Relaxed structures: P6/mmm LaGa2(0001) on Fm-3m CoSi2(111)

3 cells of LaGa2(0001) on 4 of CoSi2(111), with [01-10] along [10-1]; the film is strained by +1.2% and +1.2% in the plane and −1.3% along its normal. The learned potential PET-MAD placed the film on the substrate, for up to three pairs of terminations. DFT then relaxed up to 6 Å on each side of the interface, with the rest of the substrate held and the rest of the film rigid, and the same atoms of each slab alone.

The interface (16 Co, 18 Ga, 9 La and 32 Si atoms), relaxed in r2SCAN+rVV10:
75
Lattice="7.5065 0 0 -3.7533 6.5009 0 0 0 38.4" pbc="T T F"
Si -0.005 2.168 7.577
Si 3.748 2.168 7.577
Si -1.882 5.418 7.577
Si 1.871 5.418 7.577
Co 1.873 3.248 8.194
Co 5.626 3.248 8.194
Co -0.004 6.499 8.194
Co 3.749 6.499 8.194
Si 1.873 1.083 8.971
Si 5.626 1.083 8.971
Si -0.004 4.333 8.971
Si 3.749 4.333 8.971
Si 3.75 0.002 10.495
Si 7.504 0.002 10.495
Si 1.874 3.252 10.495
Si 5.627 3.252 10.495
Co 1.87 1.084 11.268
Co 5.623 1.084 11.268
Co -0.007 4.334 11.268
Co 3.747 4.334 11.268
Si -0.003 2.168 12.034
Si 3.75 2.168 12.034
Si -1.88 5.418 12.034
Si 1.873 5.418 12.034
Si 1.884 1.077 13.565
Si 5.638 1.076 13.57
Si -0.001 4.333 13.564
Si 3.762 4.328 13.564
Co 0.003 2.17 14.324
Co 3.767 2.158 14.331
Co -1.872 5.413 14.342
Co 1.874 5.41 14.325
Si 1.886 3.243 15.06
Si -1.872 3.254 15.11
Si 0 6.492 15.111
Si 3.751 6.5 15.08
Si 0.032 2.188 16.591
Si 3.736 2.177 16.594
Si -1.884 5.418 16.619
Si 1.873 5.373 16.594
Co 7.485 0.01 17.383
Co 1.913 3.222 17.386
Co -1.866 3.271 17.448
Co -0.012 6.48 17.449
Si 5.599 1.102 17.744
Si 1.832 1.061 18.049
Si 0.1 4.278 18.068
Si 3.739 4.379 18.065
La -1.65 5.254 20.23
La 2.319 2.973 20.401
La 6.159 0.717 20.504
Ga 4.82 2.958 22.434
Ga 1.007 5.128 22.438
Ga 1.069 0.821 22.498
Ga 3.565 0.797 22.673
Ga -0.217 2.987 22.667
Ga 3.547 5.116 22.67
La 6.049 0.796 24.793
La 2.298 2.969 24.791
La -1.462 5.135 24.787
Ga 1.045 0.8 26.978
Ga 3.547 0.8 26.978
Ga -0.206 2.967 26.978
Ga 4.798 2.967 26.978
Ga 1.045 5.134 26.978
Ga 3.547 5.134 26.978
La 6.055 0.801 29.138
La 2.301 2.968 29.138
La -1.452 5.135 29.138
Ga 1.044 0.793 30.971
Ga 3.548 0.793 30.97
Ga -0.206 2.96 30.97
Ga 4.798 2.96 30.971
Ga 1.044 5.127 30.971
Ga 3.548 5.127 30.97

The strained slab of P6/mmm LaGa2(0001) alone (18 Ga and 9 La atoms), relaxed in r2SCAN+rVV10:
27
Lattice="7.5065 0 0 -3.7533 6.5009 0 0 0 24" pbc="T T F"
La 6.047 0.802 6.776
La 2.295 2.971 6.776
La -1.46 5.133 6.776
Ga 3.544 0.802 8.67
Ga -0.207 2.969 8.672
Ga 3.545 5.137 8.674
Ga 1.042 0.801 8.774
Ga 4.796 2.968 8.768
Ga 1.042 5.135 8.773
La 6.049 0.804 11.005
La 2.295 2.97 11.005
La -1.459 5.137 11.005
Ga 1.043 0.803 13.153
Ga 3.545 0.803 13.153
Ga -0.209 2.97 13.153
Ga 4.796 2.97 13.153
Ga 1.042 5.137 13.153
Ga 3.545 5.137 13.153
La 6.052 0.804 15.313
La 2.299 2.971 15.313
La -1.454 5.138 15.313
Ga 1.042 0.796 17.146
Ga 3.545 0.796 17.146
Ga -0.208 2.963 17.146
Ga 4.795 2.963 17.146
Ga 1.042 5.13 17.146
Ga 3.545 5.129 17.146

The interface (16 Co, 18 Ga, 9 La and 32 Si atoms), relaxed in r2SCAN+rVV10:
75
Lattice="7.5065 0 0 -3.7533 6.5009 0 0 0 36" pbc="T T F"
Si -0.005 2.168 6.519
Si 3.748 2.168 6.519
Si -1.882 5.418 6.519
Si 1.871 5.418 6.519
Co 1.873 3.248 7.136
Co 5.626 3.248 7.136
Co -0.004 6.499 7.136
Co 3.749 6.499 7.136
Si 1.873 1.083 7.912
Si 5.626 1.083 7.912
Si -0.004 4.333 7.912
Si 3.749 4.333 7.912
Si 3.75 0.002 9.436
Si 7.504 0.002 9.436
Si 1.874 3.252 9.436
Si 5.627 3.252 9.436
Co 1.87 1.084 10.209
Co 5.623 1.084 10.209
Co -0.007 4.334 10.209
Co 3.747 4.334 10.209
Si -0.003 2.168 10.976
Si 3.75 2.168 10.976
Si -1.88 5.418 10.976
Si 1.873 5.418 10.976
Si 1.901 1.092 12.498
Si 5.606 1.095 12.501
Si 0.004 4.33 12.484
Si 3.756 4.304 12.498
Co 0 2.188 13.278
Co -1.854 5.401 13.277
Co 1.856 5.403 13.279
Co 3.753 2.164 13.355
Si 3.754 6.498 13.825
Si 1.874 3.249 14.076
Si 5.628 3.249 14.079
Si -0.002 6.499 14.079
Si -0.005 2.237 15.535
Si -1.819 5.38 15.534
Si 1.81 5.38 15.535
Si 3.75 2.165 15.645
Co 3.75 6.499 16
Co -1.847 3.267 16.508
Co 1.841 3.266 16.505
Co -0.003 6.461 16.508
Si 1.798 1.037 16.805
Si 5.702 1.038 16.805
Si 3.75 4.419 16.805
Si -0.002 4.331 17.113
Ga -1.264 2.2 18.938
Ga 1.261 2.2 18.937
Ga -2.477 4.301 18.937
Ga 2.474 4.301 18.937
Ga -1.214 6.489 18.937
Ga 1.212 6.488 18.937
La 3.756 6.494 20.908
La -0.003 4.331 20.981
La 3.752 2.163 21.057
Ga 1.249 2.162 23.215
Ga 6.253 2.162 23.215
Ga 2.5 4.329 23.215
Ga 5.002 4.329 23.215
Ga -1.253 6.496 23.215
Ga 1.249 6.496 23.215
La 3.757 2.162 25.322
La 0.004 4.329 25.322
La -3.75 6.496 25.322
Ga 1.248 2.157 27.647
Ga 6.253 2.158 27.609
Ga 2.5 4.325 27.609
Ga 5.001 4.324 27.647
Ga -1.254 6.492 27.609
Ga 1.248 6.491 27.647
La 3.75 2.163 29.508
La -0.004 4.33 29.508
La 3.75 6.497 29.508

The strained slab of P6/mmm LaGa2(0001) alone (18 Ga and 9 La atoms), relaxed in r2SCAN+rVV10:
27
Lattice="7.5065 0 0 -3.7533 6.5009 0 0 0 24" pbc="T T F"
Ga 1.249 2.159 6.716
Ga 6.253 2.159 6.717
Ga 2.5 4.326 6.717
Ga 5.002 4.326 6.716
Ga -1.254 6.493 6.717
Ga 1.248 6.493 6.716
La 3.751 2.159 8.581
La -0.002 4.326 8.581
La 3.751 6.493 8.581
Ga 1.247 2.159 10.866
Ga 6.252 2.159 10.866
Ga 2.499 4.326 10.866
Ga 5.001 4.326 10.866
Ga -1.255 6.493 10.866
Ga 1.247 6.493 10.866
La 3.756 2.16 12.972
La 0.002 4.326 12.972
La 3.755 6.494 12.972
Ga 1.247 2.155 15.298
Ga 6.252 2.155 15.26
Ga 2.498 4.322 15.26
Ga 5 4.322 15.298
Ga -1.255 6.489 15.26
Ga 1.247 6.489 15.298
La 3.748 2.16 17.158
La -0.005 4.327 17.158
La 3.748 6.494 17.158
